Relaxed structures from a DFT study of the Σ5 (310)[001] symmetric tilt grain boundary in fcc Ag

They can include metastable forms and reference structures, such as a clean host or a free molecule. Learned potentials proposed many of the starting structures, and made any amorphous part.

One form of the boundary (Ag40), relaxed in r2SCAN:
{"group": "Pmmn", "origin": 2, "cell": {"a": 4.105, "b": 26.749, "c": 6.491}, "sites": [["Ag", "2a", 0.25, 0.25, 0.3298], ["Ag", "2b", 0.25, 0.75, 0.3444], ["Ag", "4e", 0.25, 0.0361, 0.9499], ["Ag", "4e", 0.25, 0.0851, 0.5502], ["Ag", "4e", 0.25, 0.1332, 0.1547], ["Ag", "4e", 0.25, 0.1826, 0.7485], ["Ag", "4e", 0.25, 0.5119, 0.3504], ["Ag", "4e", 0.25, 0.5612, 0.7495], ["Ag", "4e", 0.25, 0.6085, 0.1538], ["Ag", "4e", 0.25, 0.6593, 0.5515], ["Ag", "4e", 0.25, 0.7005, 0.9454]]}

One form of the boundary (Ag122), relaxed in r2SCAN:
122
Lattice="12.3151 0 0 0 6.4907 0 0 0 27.0742" pbc="T T T"
Ag 3.079 4.231 0.354
Ag 7.158 4.25 0.408
Ag 11.315 4.25 0.408
Ag 1.078 2.264 1.045
Ag 5.08 2.264 1.045
Ag 9.236 2.281 1.058
Ag 3.079 0.323 1.654
Ag 7.139 0.327 1.703
Ag 11.334 0.327 1.703
Ag 1.064 4.868 2.338
Ag 5.093 4.868 2.338
Ag 9.236 4.868 2.338
Ag 3.079 2.923 3.022
Ag 7.139 2.919 2.972
Ag 11.334 2.919 2.972
Ag 1.078 0.981 3.63
Ag 5.08 0.981 3.63
Ag 9.236 0.964 3.618
Ag 3.079 5.505 4.321
Ag 7.158 5.486 4.268
Ag 11.315 5.486 4.268
Ag 9.236 3.574 4.855
Ag 1.084 3.551 5.009
Ag 5.074 3.551 5.009
Ag 7.149 1.626 5.529
Ag 11.324 1.626 5.529
Ag 3.079 1.617 5.74
Ag 1.031 6.156 6.143
Ag 5.127 6.156 6.143
Ag 9.236 6.104 6.157
Ag 7.118 4.229 6.952
Ag 11.354 4.229 6.952
Ag 3.079 4.188 7.205
Ag 9.236 2.272 7.295
Ag 0.95 2.205 7.6
Ag 5.207 2.205 7.6
Ag 7.301 0.326 8.119
Ag 11.172 0.326 8.119
Ag 1.417 5.988 8.803
Ag 4.74 5.988 8.803
Ag 9.236 4.932 8.852
Ag 3.079 1.686 9.361
Ag 7.575 2.743 9.41
Ag 10.898 2.743 9.41
Ag 1.143 3.571 10.094
Ag 5.014 3.571 10.094
Ag 7.108 5.45 10.613
Ag 11.365 5.45 10.613
Ag 3.079 5.517 10.918
Ag 9.236 0.942 11.008
Ag 0.961 0.983 11.26
Ag 5.197 0.983 11.26
Ag 3.079 2.859 12.055
Ag 7.188 2.911 12.07
Ag 11.285 2.911 12.07
Ag 9.236 4.862 12.472
Ag 0.991 4.871 12.684
Ag 5.166 4.871 12.684
Ag 7.241 0.306 13.204
Ag 11.231 0.306 13.204
Ag 3.079 0.328 13.357
Ag 1.001 2.241 13.945
Ag 5.157 2.241 13.945
Ag 9.236 2.26 13.892
Ag 3.079 4.21 14.595
Ag 7.235 4.226 14.583
Ag 11.237 4.226 14.583
Ag 0.981 6.164 15.24
Ag 5.176 6.164 15.24
Ag 9.236 6.168 15.191
Ag 3.079 1.623 15.875
Ag 7.222 1.623 15.875
Ag 11.251 1.623 15.875
Ag 0.981 3.572 16.509
Ag 5.176 3.572 16.509
Ag 9.236 3.568 16.559
Ag 3.079 5.526 17.155
Ag 7.235 5.51 17.167
Ag 11.237 5.51 17.167
Ag 1.001 1.005 17.805
Ag 5.157 1.005 17.805
Ag 9.236 0.985 17.858
Ag 3.079 2.917 18.392
Ag 7.241 2.939 18.546
Ag 11.231 2.939 18.546
Ag 0.991 4.865 19.066
Ag 5.166 4.865 19.066
Ag 9.236 4.874 19.277
Ag 7.188 0.335 19.68
Ag 11.285 0.335 19.68
Ag 3.079 0.387 19.694
Ag 0.961 2.262 20.489
Ag 5.197 2.262 20.489
Ag 9.236 2.303 20.742
Ag 3.079 4.219 20.832
Ag 7.108 4.286 21.137
Ag 11.365 4.286 21.137
Ag 1.143 6.165 21.656
Ag 5.014 6.165 21.656
Ag 7.575 0.502 22.34
Ag 10.898 0.502 22.34
Ag 3.079 1.559 22.389
Ag 1.417 3.748 22.947
Ag 4.74 3.748 22.947
Ag 9.236 4.804 22.898
Ag 7.301 2.919 23.631
Ag 11.172 2.919 23.631
Ag 0.95 1.04 24.15
Ag 5.207 1.04 24.15
Ag 9.236 0.974 24.455
Ag 3.079 5.548 24.545
Ag 7.118 5.507 24.798
Ag 11.354 5.507 24.798
Ag 1.031 3.58 25.607
Ag 5.127 3.58 25.607
Ag 9.236 3.632 25.593
Ag 3.079 1.628 26.01
Ag 7.149 1.62 26.221
Ag 11.324 1.62 26.221
Ag 1.084 6.185 26.741
Ag 5.074 6.185 26.741
Ag 9.236 6.162 26.894

One form of the boundary (Ag40), relaxed in r2SCAN:
{"group": "Pmmn", "origin": 2, "cell": {"a": 4.105, "b": 26.75, "c": 6.491}, "sites": [["Ag", "2a", 0.25, 0.25, 0.8446], ["Ag", "2b", 0.25, 0.75, 0.8296], ["Ag", "4e", 0.25, 0.0119, 0.8504], ["Ag", "4e", 0.25, 0.0612, 0.2496], ["Ag", "4e", 0.25, 0.1085, 0.6539], ["Ag", "4e", 0.25, 0.1593, 0.0516], ["Ag", "4e", 0.25, 0.2005, 0.4455], ["Ag", "4e", 0.25, 0.5361, 0.4498], ["Ag", "4e", 0.25, 0.5851, 0.0501], ["Ag", "4e", 0.25, 0.6332, 0.6546], ["Ag", "4e", 0.25, 0.6826, 0.2483]]}

One form of the boundary (Ag78), relaxed in r2SCAN:
78
Lattice="4.1051 6.4907 0 -4.1051 6.4907 0 0 0 25.9061" pbc="T T T"
Ag -2.044 8.854 0.5
Ag 2.044 8.854 0.5
Ag 0 6.91 1.107
Ag 0 0.414 1.177
Ag -2.062 4.979 1.774
Ag 2.062 4.979 1.774
Ag 0 3.007 2.434
Ag 0 9.486 2.451
Ag -2.044 7.562 3.103
Ag 2.044 7.562 3.103
Ag 0 5.676 3.693
Ag 0 12.078 3.844
Ag -2.062 3.645 4.277
Ag 2.062 3.645 4.277
Ag 0 1.628 5.126
Ag 0 8.428 5.39
Ag -1.953 6.373 5.668
Ag 1.953 6.373 5.668
Ag 0 4.164 6.075
Ag -1.483 10.461 6.945
Ag 1.483 10.461 6.945
Ag 0 12.778 7.504
Ag 0 6.319 7.698
Ag -2.091 8.083 8.177
Ag 2.091 8.083 8.177
Ag 0 3.532 8.811
Ag 0 9.879 9.136
Ag -2.088 5.432 9.469
Ag 2.088 5.432 9.469
Ag 0 0.898 10.167
Ag 0 7.344 10.269
Ag -2.109 9.322 10.86
Ag 2.109 9.322 10.86
Ag 0 4.775 11.462
Ag 0 11.291 11.541
Ag -2.069 6.712 12.135
Ag 2.069 6.712 12.135
Ag 0 2.172 12.809
Ag 0 8.681 12.792
Ag -2.044 4.127 13.453
Ag 2.044 4.127 13.453
Ag 0 6.071 14.06
Ag 0 12.567 14.13
Ag -2.062 8.002 14.727
Ag 2.062 8.002 14.727
Ag 0 3.495 15.404
Ag 0 9.974 15.387
Ag -2.044 5.419 16.056
Ag 2.044 5.419 16.056
Ag 0 7.305 16.646
Ag 0 0.903 16.797
Ag -2.062 9.337 17.23
Ag 2.062 9.337 17.23
Ag 0 11.353 18.079
Ag 0 4.553 18.343
Ag -1.953 6.608 18.621
Ag 1.953 6.608 18.621
Ag 0 8.817 19.028
Ag -1.483 2.521 19.898
Ag 1.483 2.521 19.898
Ag 0 0.203 20.457
Ag 0 6.662 20.651
Ag -2.091 4.899 21.13
Ag 2.091 4.899 21.13
Ag 0 9.449 21.764
Ag 0 3.102 22.089
Ag -2.088 7.549 22.422
Ag 2.088 7.549 22.422
Ag 0 12.083 23.12
Ag 0 5.637 23.222
Ag -2.109 3.66 23.813
Ag 2.109 3.66 23.813
Ag 0 8.206 24.415
Ag 0 1.69 24.494
Ag -2.069 6.269 25.088
Ag 2.069 6.269 25.088
Ag 0 4.301 25.745
Ag 0 10.809 25.762

One form of the boundary (Ag78), relaxed in r2SCAN:
78
Lattice="4.1051 6.4907 0 -4.1051 6.4907 0 0 0 25.906" pbc="T T T"
Ag 0 2.175 0.485
Ag 0 8.683 0.501
Ag -2.069 6.715 1.158
Ag 2.069 6.715 1.158
Ag 0 4.778 1.831
Ag 0 11.294 1.751
Ag -2.109 9.324 2.433
Ag 2.109 9.324 2.433
Ag 0 7.346 3.025
Ag 0 0.901 3.127
Ag -2.088 5.435 3.824
Ag 2.088 5.435 3.824
Ag 0 9.882 4.157
Ag 0 3.534 4.482
Ag -2.089 8.085 5.117
Ag 2.089 8.085 5.117
Ag 0 6.319 5.595
Ag 0 12.782 5.79
Ag -1.483 10.464 6.348
Ag 1.483 10.464 6.348
Ag 0 4.163 7.218
Ag -1.952 6.374 7.626
Ag 1.952 6.374 7.626
Ag 0 8.43 7.899
Ag 0 1.627 8.169
Ag -2.062 3.642 9.015
Ag 2.062 3.642 9.015
Ag 0 12.075 9.448
Ag 0 5.673 9.601
Ag -2.044 7.56 10.192
Ag 2.044 7.56 10.192
Ag 0 9.484 10.842
Ag 0 3.005 10.86
Ag -2.062 4.976 11.519
Ag 2.062 4.976 11.519
Ag 0 0.411 12.116
Ag 0 6.908 12.186
Ag -2.044 8.852 12.794
Ag 2.044 8.852 12.794
Ag 0 10.806 13.438
Ag 0 4.298 13.454
Ag -2.069 6.266 14.111
Ag 2.069 6.266 14.111
Ag 0 1.688 14.704
Ag 0 8.204 14.784
Ag -2.109 3.657 15.386
Ag 2.109 3.657 15.386
Ag 0 5.635 15.978
Ag 0 12.081 16.08
Ag -2.088 7.547 16.777
Ag 2.088 7.547 16.777
Ag 0 3.099 17.11
Ag 0 9.447 17.435
Ag -2.089 4.896 18.07
Ag 2.089 4.896 18.07
Ag 0 6.663 18.548
Ag 0 0.199 18.743
Ag -1.483 2.517 19.301
Ag 1.483 2.517 19.301
Ag 0 8.818 20.171
Ag -1.952 6.607 20.579
Ag 1.952 6.607 20.579
Ag 0 4.552 20.852
Ag 0 11.354 21.122
Ag -2.062 9.339 21.968
Ag 2.062 9.339 21.968
Ag 0 0.906 22.401
Ag 0 7.308 22.554
Ag -2.044 5.422 23.145
Ag 2.044 5.422 23.145
Ag 0 3.497 23.795
Ag 0 9.976 23.813
Ag -2.062 8.005 24.472
Ag 2.062 8.005 24.472
Ag 0 6.073 25.139
Ag 0 12.57 25.069
Ag -2.044 4.13 25.747
Ag 2.044 4.13 25.747

The boundary's supercell (Ag160), relaxed in r2SCAN:
160
Lattice="8.2101 6.4907 0 -8.2101 6.4907 0 0 0 26.7494" pbc="T T T"
Ag -3.078 4.208 0.35
Ag 1.027 4.208 0.35
Ag 1.027 10.699 0.35
Ag 5.132 4.208 0.35
Ag -1.026 2.266 0.985
Ag -5.131 8.756 0.985
Ag -1.026 8.756 0.985
Ag 3.079 8.756 0.985
Ag -7.183 6.805 1.632
Ag -3.078 6.805 1.632
Ag 1.026 6.805 1.633
Ag 5.131 6.805 1.633
Ag -5.132 4.852 2.303
Ag -1.026 4.851 2.303
Ag 3.079 4.851 2.303
Ag -1.026 11.342 2.304
Ag -3.08 2.903 2.942
Ag 1.027 2.903 2.941
Ag -3.078 9.394 2.942
Ag 1.026 9.394 2.942
Ag -1.026 0.98 3.567
Ag -5.132 7.47 3.567
Ag -1.026 7.469 3.568
Ag 3.078 7.469 3.568
Ag -3.079 5.47 4.231
Ag 1.026 5.47 4.231
Ag 5.131 5.47 4.231
Ag 1.026 11.962 4.23
Ag -1.027 3.559 4.923
Ag 3.079 3.559 4.924
Ag -1.026 10.051 4.925
Ag 3.077 10.051 4.924
Ag 1.025 1.613 5.556
Ag -3.079 8.102 5.554
Ag 1.025 8.102 5.555
Ag 5.13 8.102 5.554
Ag -5.132 6.116 6.031
Ag -1.027 6.114 6.032
Ag 3.078 6.115 6.032
Ag 7.183 6.117 6.031
Ag -1.029 2.225 7.355
Ag -3.082 4.338 7.355
Ag 1.026 4.334 7.359
Ag 5.132 4.337 7.356
Ag -5.131 8.714 7.355
Ag -1.028 8.712 7.355
Ag 3.077 8.714 7.355
Ag 1.023 10.826 7.351
Ag -5.134 6.125 8.68
Ag -1.028 6.125 8.681
Ag 3.079 6.126 8.68
Ag 7.182 6.126 8.68
Ag 1.025 1.623 9.156
Ag -3.08 8.112 9.158
Ag 1.025 8.113 9.157
Ag 5.13 8.113 9.158
Ag -1.028 3.571 9.785
Ag 3.078 3.571 9.784
Ag -1.028 10.062 9.783
Ag 3.077 10.062 9.784
Ag -3.08 5.484 10.481
Ag 1.025 5.484 10.48
Ag 5.131 5.484 10.481
Ag 1.025 11.975 10.481
Ag -1.027 0.994 11.143
Ag -5.133 7.484 11.143
Ag -1.027 7.484 11.143
Ag 3.078 7.484 11.143
Ag -3.08 2.919 11.768
Ag 1.025 2.919 11.768
Ag -3.08 9.409 11.768
Ag 1.025 9.41 11.768
Ag -5.132 4.867 12.407
Ag -1.027 4.868 12.407
Ag 3.078 4.867 12.406
Ag -1.027 11.358 12.406
Ag -7.185 6.822 13.078
Ag -3.08 6.822 13.077
Ag 1.026 6.822 13.077
Ag 5.13 6.822 13.077
Ag -1.027 2.283 13.725
Ag -5.132 8.773 13.725
Ag -1.027 8.773 13.725
Ag 3.078 8.773 13.725
Ag -3.079 4.226 14.36
Ag 1.026 4.226 14.36
Ag 5.131 4.226 14.36
Ag 1.026 10.716 14.36
Ag -5.131 6.176 15.007
Ag -1.026 6.177 15.007
Ag 3.078 6.176 15.007
Ag 7.183 6.176 15.007
Ag 1.026 1.639 15.678
Ag -3.079 8.13 15.678
Ag 1.026 8.13 15.678
Ag 5.132 8.13 15.678
Ag -1.026 3.587 16.317
Ag 3.078 3.587 16.317
Ag -1.027 10.078 16.316
Ag 3.08 10.078 16.316
Ag -3.078 5.512 16.942
Ag 1.026 5.512 16.943
Ag 5.132 5.511 16.942
Ag 1.026 12.002 16.942
Ag -1.026 1.02 17.605
Ag -5.131 7.511 17.606
Ag -1.026 7.511 17.606
Ag 3.079 7.511 17.605
Ag -3.077 2.93 18.299
Ag 1.026 2.93 18.3
Ag -3.079 9.422 18.299
Ag 1.027 9.422 18.298
Ag -5.13 4.879 18.929
Ag -1.025 4.88 18.93
Ag 3.079 4.88 18.929
Ag -1.025 11.368 18.931
Ag -7.183 6.864 19.406
Ag -3.078 6.866 19.407
Ag 1.027 6.868 19.407
Ag 5.132 6.865 19.406
Ag -1.023 2.156 20.726
Ag -3.077 4.268 20.73
Ag 1.028 4.27 20.73
Ag 5.131 4.268 20.729
Ag -5.132 8.644 20.731
Ag -1.026 8.647 20.734
Ag 3.082 8.643 20.729
Ag 1.029 10.756 20.73
Ag -7.182 6.855 22.054
Ag -3.079 6.855 22.055
Ag 1.028 6.856 22.055
Ag 5.134 6.856 22.055
Ag -5.13 4.868 22.533
Ag -1.025 4.869 22.532
Ag 3.08 4.869 22.532
Ag -1.025 11.358 22.531
Ag -3.077 2.92 23.159
Ag 1.028 2.919 23.158
Ag -3.078 9.41 23.158
Ag 1.028 9.411 23.16
Ag -1.025 1.007 23.856
Ag -5.131 7.497 23.855
Ag -1.025 7.498 23.855
Ag 3.08 7.498 23.855
Ag -3.078 5.497 24.518
Ag 1.027 5.497 24.518
Ag 5.133 5.497 24.517
Ag 1.027 11.988 24.518
Ag -1.025 3.571 25.143
Ag 3.08 3.572 25.143
Ag -1.025 10.062 25.142
Ag 3.08 10.062 25.143
Ag 1.027 1.624 25.781
Ag -3.078 8.114 25.781
Ag 1.027 8.114 25.782
Ag 5.132 8.114 25.782
Ag -5.13 6.16 26.452
Ag -1.026 6.159 26.452
Ag 3.08 6.159 26.452
Ag 7.185 6.159 26.452

The boundary's supercell (Ag158), relaxed in r2SCAN:
158
Lattice="8.2101 6.4907 0 -8.2101 6.4907 0 0 0 26.7494" pbc="T T T"
Ag -3.077 4.161 0.34
Ag 5.137 4.16 0.329
Ag 1.031 10.667 0.317
Ag 1.031 4.157 0.356
Ag -1.019 2.21 1.003
Ag -5.137 8.714 0.985
Ag -1.024 8.717 0.965
Ag 3.09 8.714 0.978
Ag -7.194 6.761 1.65
Ag -3.086 6.773 1.615
Ag 1.034 6.769 1.63
Ag 5.157 6.753 1.646
Ag -5.142 4.825 2.296
Ag -1.026 4.821 2.293
Ag 3.098 4.82 2.315
Ag -1.02 11.309 2.292
Ag -3.064 2.855 2.948
Ag -3.071 9.375 2.943
Ag 1.027 9.378 2.934
Ag 1.017 2.856 2.959
Ag -5.14 7.434 3.578
Ag 3.097 7.433 3.571
Ag -1.025 7.459 3.562
Ag -1.025 0.902 3.667
Ag -3.072 5.447 4.216
Ag 1.021 5.444 4.222
Ag 5.179 5.445 4.315
Ag 0.989 11.935 4.31
Ag -1.028 3.532 4.911
Ag 3.069 3.529 4.909
Ag 3.095 10.019 4.896
Ag -1.02 10.074 4.948
Ag -3.075 8.083 5.547
Ag 1.028 8.083 5.538
Ag 1.004 1.549 5.6
Ag 5.153 8.046 5.601
Ag -5.111 6.074 6.037
Ag -1.026 6.092 6.029
Ag 3.065 6.082 6.036
Ag 7.185 6.052 6.412
Ag -5.141 8.702 7.342
Ag -1.02 8.723 7.333
Ag 3.08 8.715 7.342
Ag -1.026 2.261 7.365
Ag -3.079 4.349 7.417
Ag 1.028 4.348 7.413
Ag 5.076 4.312 7.421
Ag 1.076 10.812 7.44
Ag -5.115 6.176 8.683
Ag -1.028 6.178 8.681
Ag 3.054 6.182 8.683
Ag 1.005 1.642 9.126
Ag 5.144 8.137 9.124
Ag -3.066 8.183 9.154
Ag 1.011 8.188 9.167
Ag -1.029 10.223 9.658
Ag -1.032 3.613 9.775
Ag 3.074 3.623 9.755
Ag 3.075 10.114 9.766
Ag 5.184 5.551 10.378
Ag 0.967 12.039 10.379
Ag -3.075 5.542 10.487
Ag 1.013 5.54 10.484
Ag -1.031 1 11.031
Ag -5.14 7.54 11.126
Ag 3.083 7.539 11.133
Ag -1.032 7.564 11.137
Ag -3.076 2.957 11.746
Ag 1.012 2.957 11.739
Ag -3.068 9.486 11.738
Ag 1.011 9.489 11.751
Ag -5.148 4.921 12.391
Ag -1.035 4.921 12.404
Ag 3.089 4.915 12.375
Ag -1.028 11.411 12.371
Ag -7.201 6.859 13.037
Ag 5.147 6.855 13.043
Ag -3.091 6.881 13.075
Ag 1.024 6.877 13.066
Ag -1.031 2.314 13.692
Ag -5.137 8.821 13.703
Ag -1.031 8.825 13.731
Ag 3.077 8.82 13.715
Ag 1.024 4.264 14.339
Ag -3.09 4.268 14.353
Ag 5.137 4.267 14.359
Ag 1.019 10.772 14.378
Ag -5.157 6.228 15.021
Ag -1.034 6.212 15.005
Ag 3.086 6.208 14.99
Ag 7.194 6.22 15.025
Ag 1.02 1.673 15.667
Ag -3.098 8.162 15.69
Ag 1.026 8.16 15.668
Ag 5.142 8.157 15.67
Ag -1.027 3.603 16.309
Ag 3.071 3.607 16.317
Ag -1.017 10.125 16.333
Ag 3.064 10.127 16.322
Ag -3.097 5.548 16.946
Ag 1.025 5.523 16.937
Ag 5.14 5.547 16.952
Ag 1.025 12.079 17.042
Ag -1.021 7.537 17.596
Ag 3.072 7.534 17.59
Ag -0.989 1.046 17.684
Ag -5.179 7.537 17.69
Ag 1.02 2.907 18.323
Ag -3.095 2.962 18.27
Ag 1.028 9.449 18.286
Ag -3.069 9.452 18.284
Ag -1.028 4.898 18.913
Ag 3.075 4.898 18.922
Ag -5.153 4.935 18.975
Ag -1.004 11.432 18.975
Ag -3.065 6.9 19.411
Ag 1.026 6.89 19.404
Ag 5.111 6.907 19.412
Ag -7.185 6.929 19.787
Ag -3.08 4.267 20.716
Ag 1.02 4.259 20.708
Ag 5.141 4.279 20.717
Ag 1.026 10.72 20.74
Ag -1.076 2.169 20.814
Ag -1.028 8.633 20.788
Ag 3.079 8.632 20.792
Ag -5.076 8.669 20.796
Ag -3.054 6.799 22.058
Ag 1.028 6.803 22.056
Ag 5.115 6.805 22.058
Ag -5.144 4.844 22.499
Ag -1.011 4.794 22.541
Ag 3.066 4.798 22.529
Ag -1.005 11.339 22.5
Ag 1.029 2.758 23.032
Ag -3.075 2.868 23.141
Ag -3.074 9.358 23.13
Ag 1.032 9.368 23.15
Ag -0.967 0.942 23.754
Ag -5.184 7.43 23.753
Ag -1.013 7.441 23.859
Ag 3.075 7.439 23.862
Ag 1.031 11.981 24.406
Ag -3.083 5.442 24.508
Ag 1.032 5.417 24.512
Ag 5.14 5.441 24.501
Ag -1.011 3.492 25.126
Ag 3.068 3.495 25.112
Ag -1.012 10.024 25.113
Ag 3.076 10.024 25.12
Ag 1.028 1.571 25.745
Ag -3.089 8.066 25.75
Ag 1.035 8.06 25.779
Ag 5.148 8.061 25.766
Ag -5.147 6.126 26.418
Ag -1.024 6.104 26.44
Ag 3.091 6.101 26.45
Ag 7.201 6.123 26.412

The boundary's supercell (Ag162), relaxed in r2SCAN:
162
Lattice="8.2101 6.4907 0 -8.2101 6.4907 0 0 0 26.7494" pbc="T T T"
Ag -3.088 3.662 0.295
Ag -3.065 10.162 0.281
Ag 1.022 10.152 0.323
Ag 1.024 3.649 0.365
Ag -0.992 8.193 0.941
Ag 3.049 8.192 0.948
Ag -0.988 1.703 1.019
Ag -5.177 8.19 1.02
Ag 1.033 6.275 1.532
Ag -3.111 6.225 1.605
Ag 5.157 6.232 1.591
Ag -7.188 6.265 1.675
Ag -5.172 4.308 2.255
Ag -1.044 4.308 2.264
Ag 3.098 4.308 2.256
Ag -0.992 10.801 2.251
Ag -3.028 8.798 2.75
Ag 5.08 8.796 2.768
Ag 1.02 8.764 2.963
Ag 1.031 2.374 3.058
Ag -1.097 6.902 3.592
Ag 3.145 6.903 3.592
Ag 7.22 6.871 3.649
Ag -5.169 6.868 3.651
Ag 1.026 5.182 4.032
Ag -3.103 5.001 4.197
Ag 5.154 5.006 4.182
Ag 1.021 11.368 4.286
Ag -1.383 2.883 4.708
Ag 3.463 2.875 4.717
Ag -1.125 9.409 4.705
Ag 3.159 9.411 4.703
Ag 1.038 3.25 5.85
Ag 1.022 7.64 5.919
Ag -0.956 5.418 6.037
Ag 3.018 5.42 6.032
Ag -5.078 5.375 6.066
Ag -2.999 7.445 6.115
Ag 5.051 7.46 6.088
Ag -1.093 11.864 6.067
Ag -7.191 7.145 6.43
Ag -1.157 2.73 7.396
Ag 3.218 2.737 7.411
Ag -1.048 9.254 7.363
Ag 3.092 9.256 7.361
Ag -3.056 4.776 7.853
Ag 5.107 4.778 7.868
Ag 1.022 11.172 7.852
Ag 1.034 4.88 8.016
Ag -5.111 6.683 8.521
Ag -1.053 6.725 8.514
Ag 3.109 6.726 8.505
Ag 7.161 6.683 8.525
Ag 1.027 2.147 9.118
Ag -3.047 8.629 9.242
Ag 1.024 8.6 9.168
Ag 5.102 8.626 9.22
Ag -5.141 4.116 9.84
Ag -1.038 4.129 9.837
Ag -1.022 10.61 9.842
Ag 3.098 4.133 9.867
Ag -7.186 6.06 10.45
Ag -3.093 6.051 10.477
Ag 1.038 6.083 10.521
Ag 5.139 6.055 10.487
Ag -1.015 1.523 11.091
Ag -5.149 8.007 11.091
Ag -1.013 8.015 11.136
Ag 3.075 8.005 11.121
Ag 1.022 3.465 11.738
Ag -3.081 3.467 11.768
Ag -3.063 9.971 11.8
Ag 1.019 9.969 11.776
Ag -5.152 5.423 12.415
Ag -1.03 5.416 12.378
Ag 3.097 5.422 12.442
Ag -1.017 11.919 12.418
Ag 1.005 0.875 13.046
Ag -3.093 7.378 13.036
Ag 1.037 7.386 13.065
Ag 5.159 7.369 13.056
Ag -1.022 2.83 13.698
Ag 3.065 2.819 13.656
Ag -1.024 9.332 13.74
Ag 3.088 9.32 13.67
Ag -3.049 4.789 14.323
Ag 0.992 4.789 14.315
Ag 5.177 4.791 14.395
Ag 0.988 11.279 14.394
Ag -1.033 6.706 14.907
Ag -5.157 6.749 14.965
Ag 3.111 6.756 14.98
Ag 7.188 6.717 15.05
Ag 0.992 2.18 15.626
Ag -3.098 8.673 15.631
Ag 1.044 8.674 15.639
Ag 5.172 8.674 15.63
Ag -5.08 4.185 16.143
Ag 3.028 4.183 16.125
Ag -1.02 4.217 16.338
Ag -1.031 10.607 16.433
Ag -7.22 6.11 17.023
Ag -3.145 6.078 16.967
Ag 1.097 6.079 16.966
Ag 5.169 6.113 17.026
Ag -1.026 7.799 17.407
Ag -5.154 7.975 17.557
Ag 3.103 7.981 17.572
Ag -1.021 1.613 17.66
Ag -3.159 3.571 18.078
Ag 1.125 3.573 18.079
Ag -3.463 10.106 18.092
Ag 1.383 10.098 18.083
Ag -1.038 9.731 19.225
Ag -1.022 5.341 19.294
Ag 1.093 1.118 19.442
Ag -3.018 7.561 19.407
Ag 0.956 7.564 19.411
Ag 5.078 7.606 19.441
Ag -5.051 5.521 19.462
Ag 2.999 5.537 19.49
Ag 7.191 5.836 19.805
Ag -3.092 3.726 20.736
Ag 1.048 3.727 20.738
Ag -3.218 10.244 20.786
Ag 1.157 10.251 20.77
Ag -1.022 1.81 21.227
Ag -5.107 8.203 21.242
Ag 3.056 8.206 21.228
Ag -1.034 8.102 21.391
Ag -7.161 6.298 21.9
Ag -3.109 6.256 21.88
Ag 1.053 6.256 21.889
Ag 5.111 6.299 21.896
Ag -1.024 4.381 22.542
Ag -1.027 10.834 22.493
Ag -5.102 4.356 22.595
Ag 3.047 4.352 22.617
Ag 1.022 2.372 23.217
Ag -3.098 8.848 23.242
Ag 1.038 8.852 23.211
Ag 5.141 8.866 23.215
Ag 7.186 6.922 23.825
Ag -5.139 6.926 23.862
Ag -1.038 6.899 23.896
Ag 3.093 6.93 23.852
Ag -3.075 4.976 24.496
Ag 1.013 4.966 24.511
Ag 5.149 4.974 24.466
Ag 1.015 11.458 24.466
Ag -1.022 9.517 25.112
Ag 3.081 9.514 25.143
Ag -1.019 3.013 25.15
Ag 3.063 3.01 25.174
Ag 1.017 1.062 25.793
Ag -3.097 7.559 25.816
Ag 1.03 7.566 25.753
Ag 5.152 7.558 25.79
Ag -5.159 5.613 26.431
Ag -1.037 5.595 26.44
Ag 3.093 5.603 26.411
Ag -1.005 12.106 26.421

The cleaved cell (Ag40), relaxed in r2SCAN:
40
Lattice="4.1051 0 0 0 6.4907 0 0 0 39.7494" pbc="T T F"
Ag 3.076 2.32 7.2
Ag 1.024 4.22 7.77
Ag 3.076 6.146 8.309
Ag 1.024 1.564 8.945
Ag 3.076 3.587 9.666
Ag 1.024 5.536 10.3
Ag 3.076 0.98 10.93
Ag 1.024 2.909 11.581
Ag 3.076 4.861 12.237
Ag 1.024 0.317 12.882
Ag 3.076 2.265 13.531
Ag 1.024 4.21 14.173
Ag 3.076 6.166 14.821
Ag 1.024 1.627 15.477
Ag 3.076 3.575 16.122
Ag 1.024 5.497 16.75
Ag 3.076 1.01 17.41
Ag 1.024 2.914 18.097
Ag 3.076 4.865 18.727
Ag 1.024 0.359 19.203
Ag 3.076 2.145 20.506
Ag 1.024 4.26 20.52
Ag 1.024 0.365 21.846
Ag 3.076 4.873 22.317
Ag 1.024 2.926 22.941
Ag 3.076 1.023 23.63
Ag 1.024 5.507 24.302
Ag 3.076 3.584 24.924
Ag 1.024 1.636 25.559
Ag 3.076 6.177 26.222
Ag 1.024 4.226 26.878
Ag 3.076 2.283 27.509
Ag 1.024 0.337 28.162
Ag 3.076 4.892 28.823
Ag 1.024 2.955 29.452
Ag 3.076 1.009 30.081
Ag 1.024 5.477 30.805
Ag 3.076 3.568 31.445
Ag 1.024 1.643 31.978
Ag 3.076 6.235 32.549
